Relaxed structures from a DFT study of Re at the Σ9 (114)[1-10] symmetric tilt grain boundary in bcc Mo

They can include metastable forms and reference structures, such as a clean host or a free molecule. Learned potentials proposed many of the starting structures, and made any amorphous part.

A periodic cell (Mo143Re), relaxed in r2SCAN with the first 20 atoms held:
144
Lattice="8.9117 0 0 0 9.4523 0 0 0 27.2938" pbc="T T T"
Mo 1.114 3.699 0.082
Mo 5.57 3.699 0.082
Mo 3.342 8.425 0.082
Mo 7.798 8.425 0.082
Mo 1.114 1.07 0.304
Mo 5.57 1.07 0.304
Mo 3.342 5.796 0.304
Mo 7.798 5.796 0.304
Mo 3.342 3.192 1.466
Mo 7.798 3.192 1.466
Mo 1.114 7.918 1.466
Mo 5.57 7.918 1.466
Mo 3.342 0.528 25.355
Mo 7.798 0.528 25.355
Mo 1.114 5.255 25.355
Mo 5.57 5.255 25.355
Mo 3.342 3.078 26.033
Mo 7.798 3.078 26.033
Mo 1.114 7.804 26.033
Mo 5.57 7.804 26.033
Mo 3.342 0.627 2.09
Mo 7.798 0.627 2.09
Mo 1.114 5.353 2.09
Mo 5.57 5.353 2.09
Mo 1.115 2.663 2.864
Mo 5.571 2.664 2.863
Mo 3.343 7.391 2.863
Mo 7.799 7.391 2.863
Mo 1.116 0.065 3.56
Mo 5.572 0.064 3.56
Mo 3.343 4.791 3.558
Mo 7.799 4.791 3.558
Mo 3.343 2.134 4.353
Mo 7.799 2.134 4.353
Mo 1.115 6.861 4.352
Mo 5.571 6.861 4.352
Mo 1.115 4.259 5.052
Mo 5.571 4.259 5.052
Mo 3.343 8.986 5.053
Mo 7.8 8.986 5.053
Mo 1.115 1.629 5.819
Mo 5.571 1.629 5.818
Mo 3.344 6.357 5.816
Mo 7.799 6.357 5.816
Mo 3.343 3.74 6.528
Mo 7.799 3.74 6.528
Mo 1.115 8.466 6.534
Mo 5.571 8.466 6.533
Mo 3.342 1.095 7.327
Mo 7.798 1.094 7.327
Mo 1.114 5.824 7.322
Mo 5.57 5.823 7.324
Mo 1.114 3.208 8.028
Mo 5.57 3.21 8.03
Mo 3.341 7.937 8.031
Mo 7.798 7.937 8.031
Mo 1.114 0.582 8.791
Mo 5.569 0.583 8.787
Mo 3.343 5.313 8.778
Mo 7.796 5.313 8.778
Mo 3.343 2.705 9.499
Mo 7.798 2.705 9.499
Mo 1.115 7.433 9.51
Mo 5.57 7.434 9.507
Mo 3.34 0.045 10.3
Mo 7.801 0.045 10.3
Mo 1.115 4.773 10.268
Mo 5.571 4.772 10.287
Mo 1.116 2.178 11.01
Mo 5.571 2.169 11.005
Mo 3.34 6.895 11.004
Mo 7.802 6.895 11.004
Mo 3.341 4.197 11.689
Mo 7.801 4.197 11.69
Mo 1.115 8.919 11.734
Mo 5.571 8.923 11.714
Mo 3.349 1.655 12.388
Mo 7.795 1.655 12.388
Mo 1.116 6.33 12.382
Mo 5.571 6.366 12.389
Mo 5.571 1.023 13.732
Mo 1.115 1.061 13.73
Mo 3.337 5.73 13.721
Mo 7.806 5.731 13.721
Mo 3.328 8.378 13.935
Mo 7.806 8.379 13.934
Mo 5.568 3.657 13.987
Re 1.111 3.671 14.134
Mo 3.346 1.534 15.111
Mo 7.791 1.534 15.112
Mo 1.113 6.264 15.112
Mo 5.569 6.254 15.109
Mo 3.33 4.099 15.735
Mo 7.807 4.099 15.735
Mo 1.112 8.836 15.719
Mo 5.568 8.825 15.734
Mo 1.112 2.068 16.505
Mo 5.568 2.069 16.511
Mo 3.339 6.793 16.504
Mo 7.798 6.793 16.504
Mo 1.113 4.671 17.219
Mo 5.568 4.668 17.214
Mo 3.339 9.391 17.201
Mo 7.798 9.391 17.201
Mo 3.34 2.592 18
Mo 7.798 2.592 18
Mo 1.113 7.321 17.998
Mo 5.569 7.322 17.995
Mo 1.113 0.463 18.701
Mo 5.569 0.468 18.698
Mo 3.344 5.194 18.694
Mo 7.794 5.194 18.694
Mo 1.114 3.096 19.462
Mo 5.57 3.097 19.466
Mo 3.343 7.821 19.462
Mo 7.796 7.821 19.462
Mo 3.342 0.985 20.176
Mo 7.798 0.985 20.177
Mo 1.114 5.714 20.18
Mo 5.57 5.713 20.182
Mo 3.342 3.631 20.971
Mo 7.798 3.631 20.971
Mo 1.114 8.358 20.97
Mo 5.57 8.357 20.97
Mo 1.114 1.516 21.679
Mo 5.569 1.517 21.678
Mo 3.342 6.243 21.674
Mo 7.798 6.243 21.674
Mo 1.114 4.142 22.43
Mo 5.57 4.143 22.43
Mo 3.342 8.868 22.43
Mo 7.798 8.868 22.43
Mo 3.342 2.021 23.148
Mo 7.798 2.021 23.148
Mo 1.114 6.748 23.15
Mo 5.57 6.747 23.15
Mo 3.343 4.68 23.937
Mo 7.799 4.68 23.937
Mo 1.115 9.408 23.936
Mo 5.571 9.407 23.937
Mo 1.115 2.557 24.649
Mo 5.571 2.557 24.648
Mo 3.342 7.283 24.646
Mo 7.799 7.283 24.646

A slab (Mo143Re), relaxed in r2SCAN with the first 20 atoms held:
144
Lattice="8.9117 0 0 0 9.4523 0 0 0 38.85" pbc="T T F"
Mo 3.34 0.533 18.124
Mo 7.796 0.533 18.124
Mo 1.112 5.259 18.124
Mo 5.568 5.259 18.124
Mo 3.34 3.082 18.81
Mo 7.796 3.082 18.81
Mo 1.112 7.808 18.81
Mo 5.568 7.808 18.81
Mo 1.112 3.729 20.151
Mo 5.568 3.729 20.151
Mo 3.34 8.455 20.151
Mo 7.796 8.455 20.151
Mo 1.112 1.107 20.379
Mo 5.568 1.107 20.379
Mo 3.34 5.833 20.379
Mo 7.796 5.833 20.379
Mo 3.34 3.213 21.536
Mo 7.796 3.213 21.536
Mo 1.112 7.939 21.536
Mo 5.568 7.939 21.536
Mo 1.112 1.049 6.496
Mo 5.568 1.049 6.496
Mo 3.34 5.776 6.496
Mo 7.795 5.776 6.496
Mo 1.11 3.508 7.136
Mo 5.566 3.508 7.136
Mo 3.338 8.234 7.136
Mo 7.794 8.234 7.136
Mo 3.338 1.495 7.758
Mo 7.794 1.495 7.758
Mo 1.11 6.221 7.758
Mo 5.566 6.221 7.758
Mo 3.339 4.136 8.453
Mo 7.795 4.136 8.453
Mo 1.111 8.862 8.453
Mo 5.567 8.862 8.453
Mo 1.111 2.075 9.286
Mo 5.567 2.075 9.286
Mo 3.339 6.801 9.286
Mo 7.795 6.801 9.286
Mo 1.11 4.682 10.005
Mo 5.566 4.682 10.005
Mo 3.338 9.409 10.005
Mo 7.794 9.409 10.005
Mo 3.339 2.569 10.749
Mo 7.795 2.569 10.749
Mo 1.111 7.296 10.749
Mo 5.567 7.296 10.749
Mo 1.111 0.455 11.473
Mo 5.567 0.455 11.473
Mo 3.339 5.181 11.473
Mo 7.795 5.181 11.473
Mo 1.111 3.089 12.247
Mo 5.567 3.089 12.247
Mo 3.34 7.815 12.247
Mo 7.795 7.815 12.247
Mo 3.339 0.99 12.961
Mo 7.795 0.99 12.961
Mo 1.111 5.716 12.961
Mo 5.567 5.716 12.961
Mo 3.339 3.628 13.723
Mo 7.795 3.628 13.723
Mo 1.111 8.354 13.723
Mo 5.567 8.354 13.723
Mo 1.112 1.516 14.447
Mo 5.567 1.516 14.447
Mo 3.34 6.242 14.447
Mo 7.795 6.242 14.447
Mo 1.112 4.141 15.204
Mo 5.568 4.141 15.204
Mo 3.34 8.867 15.204
Mo 7.796 8.867 15.204
Mo 3.341 2.019 15.926
Mo 7.796 2.019 15.926
Mo 1.113 6.745 15.926
Mo 5.569 6.745 15.926
Mo 3.341 4.676 16.703
Mo 7.797 4.676 16.703
Mo 1.113 9.402 16.703
Mo 5.569 9.402 16.703
Mo 1.113 2.556 17.424
Mo 5.569 2.556 17.424
Mo 3.341 7.282 17.424
Mo 7.797 7.282 17.424
Mo 3.34 0.647 22.167
Mo 7.796 0.647 22.167
Mo 1.112 5.373 22.167
Mo 5.568 5.373 22.167
Mo 1.113 2.684 22.932
Mo 5.569 2.684 22.932
Mo 3.341 7.41 22.931
Mo 7.797 7.41 22.931
Mo 1.113 0.084 23.629
Mo 5.568 0.084 23.629
Mo 3.341 4.809 23.631
Mo 7.796 4.809 23.63
Mo 3.339 2.154 24.426
Mo 7.795 2.155 24.423
Mo 1.111 6.88 24.423
Mo 5.567 6.88 24.423
Mo 1.111 4.278 25.135
Mo 5.567 4.278 25.135
Mo 3.339 9.003 25.135
Mo 7.795 9.004 25.133
Mo 1.111 1.647 25.885
Mo 5.567 1.646 25.885
Mo 3.339 6.37 25.882
Mo 7.794 6.374 25.884
Mo 3.339 3.755 26.6
Mo 7.795 3.758 26.597
Mo 1.111 8.482 26.595
Mo 5.567 8.482 26.594
Mo 3.338 1.112 27.394
Mo 7.794 1.116 27.384
Mo 1.111 5.842 27.388
Mo 5.565 5.842 27.388
Mo 1.111 3.231 28.106
Mo 5.565 3.231 28.106
Mo 3.338 7.958 28.106
Mo 7.794 7.958 28.104
Mo 1.109 0.619 28.844
Mo 5.565 0.619 28.844
Mo 3.337 5.345 28.847
Mo 7.793 5.347 28.848
Mo 3.338 2.733 29.566
Mo 7.794 2.737 29.562
Mo 1.113 7.466 29.557
Mo 5.563 7.466 29.557
Re 3.338 0.065 30.396
Mo 7.794 0.07 30.402
Mo 1.112 4.797 30.402
Mo 5.564 4.797 30.402
Mo 1.109 2.15 31.091
Mo 5.567 2.15 31.091
Mo 3.338 6.902 31.087
Mo 7.794 6.888 31.093
Mo 3.336 4.173 31.707
Mo 7.792 4.176 31.706
Mo 1.127 8.911 31.706
Mo 5.547 8.911 31.705
Mo 3.337 1.668 32.341
Mo 7.793 1.697 32.35
Mo 1.115 6.447 32.353
Mo 5.559 6.447 32.353

A slab (Mo143Re), relaxed in r2SCAN with the first 20 atoms held:
144
Lattice="8.9117 0 0 0 9.4523 0 0 0 38.85" pbc="T T F"
Mo 3.34 0.533 18.124
Mo 7.796 0.533 18.124
Mo 1.112 5.259 18.124
Mo 5.568 5.259 18.124
Mo 3.34 3.082 18.81
Mo 7.796 3.082 18.81
Mo 1.112 7.808 18.81
Mo 5.568 7.808 18.81
Mo 1.112 3.729 20.151
Mo 5.568 3.729 20.151
Mo 3.34 8.455 20.151
Mo 7.796 8.455 20.151
Mo 1.112 1.107 20.379
Mo 5.568 1.107 20.379
Mo 3.34 5.833 20.379
Mo 7.796 5.833 20.379
Mo 3.34 3.213 21.536
Mo 7.796 3.213 21.536
Mo 1.112 7.939 21.536
Mo 5.568 7.939 21.536
Mo 1.111 1.052 6.496
Mo 5.567 1.052 6.496
Mo 3.339 5.778 6.496
Mo 7.795 5.778 6.496
Mo 1.109 3.511 7.136
Mo 5.565 3.511 7.136
Mo 3.337 8.237 7.136
Mo 7.793 8.237 7.136
Mo 3.337 1.498 7.758
Mo 7.793 1.498 7.758
Mo 1.109 6.224 7.758
Mo 5.565 6.224 7.758
Mo 3.339 4.138 8.453
Mo 7.795 4.138 8.453
Mo 1.111 8.864 8.453
Mo 5.567 8.864 8.453
Mo 1.111 2.077 9.286
Mo 5.566 2.077 9.286
Mo 3.338 6.803 9.286
Mo 7.794 6.803 9.286
Mo 1.11 4.684 10.005
Mo 5.565 4.684 10.005
Mo 3.337 9.41 10.005
Mo 7.793 9.41 10.005
Mo 3.338 2.571 10.749
Mo 7.794 2.571 10.749
Mo 1.111 7.297 10.749
Mo 5.566 7.297 10.749
Mo 1.111 0.456 11.473
Mo 5.567 0.456 11.473
Mo 3.339 5.183 11.473
Mo 7.795 5.183 11.473
Mo 1.111 3.09 12.247
Mo 5.567 3.09 12.247
Mo 3.339 7.816 12.247
Mo 7.795 7.816 12.247
Mo 3.339 0.991 12.961
Mo 7.794 0.991 12.961
Mo 1.111 5.717 12.961
Mo 5.567 5.717 12.961
Mo 3.339 3.629 13.723
Mo 7.795 3.629 13.723
Mo 1.111 8.355 13.723
Mo 5.567 8.355 13.723
Mo 1.111 1.517 14.447
Mo 5.567 1.517 14.447
Mo 3.339 6.243 14.447
Mo 7.795 6.243 14.447
Mo 1.112 4.141 15.204
Mo 5.568 4.141 15.204
Mo 3.34 8.867 15.204
Mo 7.796 8.867 15.204
Mo 3.341 2.02 15.926
Mo 7.796 2.02 15.926
Mo 1.113 6.746 15.926
Mo 5.568 6.746 15.926
Mo 3.341 4.676 16.703
Mo 7.797 4.676 16.703
Mo 1.113 9.403 16.703
Mo 5.569 9.402 16.703
Mo 1.113 2.557 17.424
Mo 5.569 2.557 17.424
Mo 3.341 7.283 17.424
Mo 7.797 7.283 17.424
Mo 3.341 0.649 22.167
Mo 7.797 0.649 22.167
Mo 1.113 5.374 22.168
Mo 5.569 5.375 22.166
Mo 1.114 2.687 22.933
Mo 5.57 2.687 22.932
Mo 3.342 7.412 22.932
Mo 7.798 7.413 22.932
Mo 1.114 0.087 23.628
Mo 5.57 0.086 23.629
Mo 3.342 4.813 23.63
Mo 7.798 4.813 23.63
Mo 3.341 2.159 24.424
Mo 7.797 2.159 24.424
Mo 1.113 6.885 24.424
Mo 5.569 6.885 24.424
Mo 1.113 4.282 25.137
Mo 5.569 4.283 25.134
Mo 3.341 9.009 25.135
Mo 7.797 9.009 25.135
Mo 1.113 1.651 25.885
Mo 5.569 1.653 25.884
Mo 3.342 6.378 25.884
Mo 7.796 6.378 25.884
Mo 3.342 3.763 26.597
Mo 7.797 3.763 26.597
Mo 1.114 8.485 26.593
Mo 5.57 8.49 26.598
Mo 3.341 1.12 27.387
Mo 7.798 1.12 27.387
Mo 1.113 5.848 27.388
Mo 5.569 5.85 27.39
Mo 1.113 3.239 28.108
Mo 5.569 3.239 28.102
Mo 3.341 7.966 28.107
Mo 7.798 7.966 28.107
Mo 1.113 0.634 28.847
Mo 5.569 0.629 28.849
Mo 3.342 5.353 28.848
Mo 7.794 5.353 28.848
Mo 3.351 2.748 29.559
Mo 7.788 2.748 29.559
Mo 1.114 7.475 29.562
Mo 5.569 7.473 29.565
Mo 3.341 0.081 30.401
Mo 7.798 0.081 30.4
Mo 1.114 4.799 30.398
Mo 5.569 4.804 30.408
Re 1.114 2.17 31.07
Mo 5.569 2.163 31.1
Mo 3.342 6.891 31.095
Mo 7.797 6.891 31.095
Mo 3.32 4.174 31.71
Mo 7.817 4.175 31.71
Mo 1.112 8.901 31.707
Mo 5.568 8.927 31.706
Mo 3.277 1.73 32.349
Mo 7.862 1.73 32.348
Mo 1.113 6.445 32.357
Mo 5.569 6.436 32.353

A slab (Mo143Re), relaxed in r2SCAN with the first 20 atoms held:
144
Lattice="8.9117 0 0 0 9.4523 0 0 0 38.85" pbc="T T F"
Mo 3.34 0.533 18.124
Mo 7.796 0.533 18.124
Mo 1.112 5.259 18.124
Mo 5.568 5.259 18.124
Mo 3.34 3.082 18.81
Mo 7.796 3.082 18.81
Mo 1.112 7.808 18.81
Mo 5.568 7.808 18.81
Mo 1.112 3.729 20.151
Mo 5.568 3.729 20.151
Mo 3.34 8.455 20.151
Mo 7.796 8.455 20.151
Mo 1.112 1.107 20.379
Mo 5.568 1.107 20.379
Mo 3.34 5.833 20.379
Mo 7.796 5.833 20.379
Mo 3.34 3.213 21.536
Mo 7.796 3.213 21.536
Mo 1.112 7.939 21.536
Mo 5.568 7.939 21.536
Mo 1.112 1.048 6.498
Mo 5.568 1.048 6.498
Mo 3.339 5.775 6.498
Mo 7.795 5.775 6.498
Mo 1.11 3.507 7.137
Mo 5.566 3.507 7.137
Mo 3.338 8.233 7.137
Mo 7.794 8.233 7.137
Mo 3.338 1.494 7.76
Mo 7.794 1.494 7.76
Mo 1.11 6.221 7.76
Mo 5.566 6.22 7.76
Mo 3.339 4.135 8.455
Mo 7.795 4.135 8.455
Mo 1.111 8.861 8.455
Mo 5.567 8.861 8.455
Mo 1.111 2.074 9.287
Mo 5.567 2.074 9.287
Mo 3.339 6.8 9.287
Mo 7.795 6.8 9.287
Mo 1.11 4.681 10.006
Mo 5.566 4.681 10.006
Mo 3.338 9.408 10.006
Mo 7.794 9.408 10.006
Mo 3.339 2.569 10.75
Mo 7.795 2.569 10.75
Mo 1.111 7.295 10.75
Mo 5.567 7.295 10.75
Mo 1.111 0.454 11.474
Mo 5.567 0.454 11.474
Mo 3.339 5.18 11.474
Mo 7.795 5.18 11.474
Mo 1.111 3.088 12.248
Mo 5.567 3.088 12.248
Mo 3.339 7.814 12.248
Mo 7.795 7.814 12.248
Mo 3.339 0.989 12.962
Mo 7.795 0.989 12.962
Mo 1.111 5.716 12.962
Mo 5.567 5.715 12.962
Mo 3.339 3.627 13.724
Mo 7.795 3.627 13.724
Mo 1.111 8.354 13.724
Mo 5.567 8.354 13.724
Mo 1.112 1.516 14.448
Mo 5.567 1.516 14.448
Mo 3.34 6.242 14.448
Mo 7.795 6.242 14.448
Mo 1.112 4.14 15.204
Mo 5.568 4.14 15.204
Mo 3.34 8.867 15.204
Mo 7.796 8.867 15.204
Mo 3.341 2.019 15.926
Mo 7.796 2.019 15.926
Mo 1.113 6.745 15.926
Mo 5.569 6.745 15.926
Mo 3.341 4.676 16.703
Mo 7.797 4.676 16.703
Mo 1.113 9.402 16.703
Mo 5.569 9.402 16.703
Mo 1.113 2.556 17.424
Mo 5.569 2.556 17.424
Mo 3.341 7.282 17.424
Mo 7.797 7.282 17.424
Mo 3.34 0.647 22.166
Mo 7.796 0.648 22.165
Mo 1.112 5.372 22.169
Mo 5.568 5.372 22.169
Mo 1.113 2.683 22.931
Mo 5.568 2.683 22.931
Mo 3.341 7.409 22.931
Mo 7.797 7.409 22.932
Mo 1.113 0.082 23.629
Mo 5.568 0.082 23.629
Mo 3.34 4.81 23.627
Mo 7.796 4.807 23.633
Mo 3.339 2.153 24.422
Mo 7.795 2.152 24.424
Mo 1.111 6.879 24.423
Mo 5.566 6.879 24.423
Mo 1.112 4.275 25.138
Mo 5.566 4.275 25.138
Mo 3.339 9.004 25.134
Mo 7.795 9.001 25.129
Mo 1.109 1.645 25.884
Mo 5.567 1.645 25.884
Mo 3.338 6.372 25.883
Mo 7.794 6.369 25.886
Mo 3.338 3.756 26.589
Mo 7.794 3.752 26.6
Mo 1.11 8.482 26.596
Mo 5.567 8.482 26.596
Mo 3.338 1.115 27.389
Mo 7.794 1.111 27.386
Mo 1.109 5.838 27.386
Mo 5.567 5.838 27.386
Mo 1.102 3.224 28.11
Mo 5.573 3.224 28.11
Mo 3.337 7.959 28.105
Mo 7.793 7.96 28.102
Mo 1.103 0.621 28.849
Mo 5.571 0.621 28.849
Mo 3.337 5.339 28.841
Mo 7.793 5.335 28.846
Mo 3.338 2.734 29.556
Re 7.794 2.734 29.553
Mo 1.109 7.459 29.56
Mo 5.567 7.459 29.56
Mo 3.337 0.069 30.403
Mo 7.793 0.068 30.393
Mo 1.105 4.788 30.395
Mo 5.57 4.788 30.395
Mo 1.114 2.155 31.092
Mo 5.562 2.155 31.092
Mo 3.337 6.876 31.085
Mo 7.793 6.877 31.088
Mo 3.336 4.174 31.708
Mo 7.791 4.183 31.706
Mo 1.102 8.892 31.706
Mo 5.57 8.892 31.706
Mo 7.793 1.734 32.329
Mo 3.337 1.716 32.354
Mo 1.108 6.424 32.35
Mo 5.564 6.424 32.35

A slab (Mo143Re), relaxed in r2SCAN with the first 20 atoms held:
144
Lattice="8.9117 0 0 0 9.4523 0 0 0 38.85" pbc="T T F"
Mo 3.34 0.533 18.124
Mo 7.796 0.533 18.124
Mo 1.112 5.259 18.124
Mo 5.568 5.259 18.124
Mo 3.34 3.082 18.81
Mo 7.796 3.082 18.81
Mo 1.112 7.808 18.81
Mo 5.568 7.808 18.81
Mo 1.112 3.729 20.151
Mo 5.568 3.729 20.151
Mo 3.34 8.455 20.151
Mo 7.796 8.455 20.151
Mo 1.112 1.107 20.379
Mo 5.568 1.107 20.379
Mo 3.34 5.833 20.379
Mo 7.796 5.833 20.379
Mo 3.34 3.213 21.536
Mo 7.796 3.213 21.536
Mo 1.112 7.939 21.536
Mo 5.568 7.939 21.536
Mo 5.559 1.071 6.49
Mo 3.328 5.786 6.499
Mo 7.79 5.785 6.499
Re 1.103 1.069 6.588
Mo 1.102 3.538 7.119
Mo 5.558 3.534 7.139
Mo 3.313 8.256 7.132
Mo 7.803 8.256 7.132
Mo 3.34 1.514 7.742
Mo 7.778 1.514 7.742
Mo 1.103 6.237 7.765
Mo 5.558 6.247 7.758
Mo 5.559 8.879 8.449
Mo 3.331 4.153 8.455
Mo 7.788 4.153 8.454
Mo 1.104 8.86 8.466
Mo 1.104 2.096 9.291
Mo 5.56 2.088 9.286
Mo 3.335 6.814 9.287
Mo 7.785 6.814 9.286
Mo 1.104 4.692 10.001
Mo 5.559 4.695 10.007
Mo 3.333 9.421 10.004
Mo 7.785 9.421 10.004
Mo 3.332 2.58 10.745
Mo 7.789 2.579 10.744
Mo 5.561 7.308 10.748
Mo 1.105 7.306 10.751
Mo 1.105 0.465 11.472
Mo 5.561 0.466 11.471
Mo 3.334 5.192 11.474
Mo 7.788 5.192 11.474
Mo 1.106 3.098 12.247
Mo 5.562 3.098 12.248
Mo 3.334 7.825 12.247
Mo 7.789 7.824 12.247
Mo 3.334 0.999 12.961
Mo 7.79 0.999 12.961
Mo 1.106 5.723 12.96
Mo 5.562 5.725 12.961
Mo 3.336 3.634 13.722
Mo 7.79 3.634 13.722
Mo 1.107 8.361 13.726
Mo 5.563 8.362 13.724
Mo 1.108 1.522 14.447
Mo 5.564 1.522 14.447
Mo 3.336 6.248 14.448
Mo 7.792 6.248 14.448
Mo 1.109 4.146 15.205
Mo 5.565 4.145 15.204
Mo 3.337 8.872 15.204
Mo 7.793 8.872 15.204
Mo 3.338 2.023 15.926
Mo 7.794 2.023 15.926
Mo 1.11 6.75 15.926
Mo 5.566 6.749 15.926
Mo 3.339 4.678 16.702
Mo 7.796 4.678 16.702
Mo 1.111 9.405 16.703
Mo 5.567 9.405 16.703
Mo 1.112 2.558 17.424
Mo 5.568 2.558 17.423
Mo 3.34 7.284 17.424
Mo 7.796 7.284 17.424
Mo 3.34 0.647 22.167
Mo 7.796 0.647 22.167
Mo 1.112 5.374 22.167
Mo 5.568 5.374 22.167
Mo 1.113 2.684 22.932
Mo 5.569 2.684 22.932
Mo 3.341 7.411 22.932
Mo 7.797 7.411 22.932
Mo 1.112 0.084 23.63
Mo 5.568 0.084 23.63
Mo 3.34 4.81 23.63
Mo 7.796 4.81 23.63
Mo 3.339 2.155 24.424
Mo 7.795 2.155 24.424
Mo 1.111 6.882 24.424
Mo 5.567 6.882 24.424
Mo 1.111 4.279 25.135
Mo 5.567 4.279 25.135
Mo 3.339 9.005 25.135
Mo 7.795 9.005 25.135
Mo 1.111 1.648 25.885
Mo 5.566 1.648 25.885
Mo 3.339 6.374 25.885
Mo 7.794 6.374 25.885
Mo 3.339 3.757 26.596
Mo 7.795 3.757 26.596
Mo 1.111 8.484 26.596
Mo 5.567 8.484 26.596
Mo 3.338 1.115 27.388
Mo 7.794 1.115 27.388
Mo 1.11 5.841 27.388
Mo 5.566 5.841 27.388
Mo 1.11 3.231 28.105
Mo 5.566 3.231 28.105
Mo 3.338 7.957 28.105
Mo 7.794 7.957 28.105
Mo 1.109 0.619 28.848
Mo 5.565 0.619 28.848
Mo 3.337 5.345 28.848
Mo 7.793 5.345 28.848
Mo 3.338 2.738 29.562
Mo 7.794 2.738 29.562
Mo 1.11 7.464 29.562
Mo 5.566 7.464 29.562
Mo 3.338 0.072 30.402
Mo 7.794 0.072 30.402
Mo 1.11 4.798 30.402
Mo 5.566 4.798 30.402
Mo 1.109 2.157 31.094
Mo 5.565 2.157 31.094
Mo 3.338 6.883 31.094
Mo 7.794 6.883 31.094
Mo 3.336 4.175 31.713
Mo 7.792 4.175 31.713
Mo 1.109 8.901 31.713
Mo 5.565 8.901 31.713
Mo 3.338 1.716 32.356
Mo 7.794 1.716 32.356
Mo 1.109 6.443 32.356
Mo 5.565 6.443 32.356
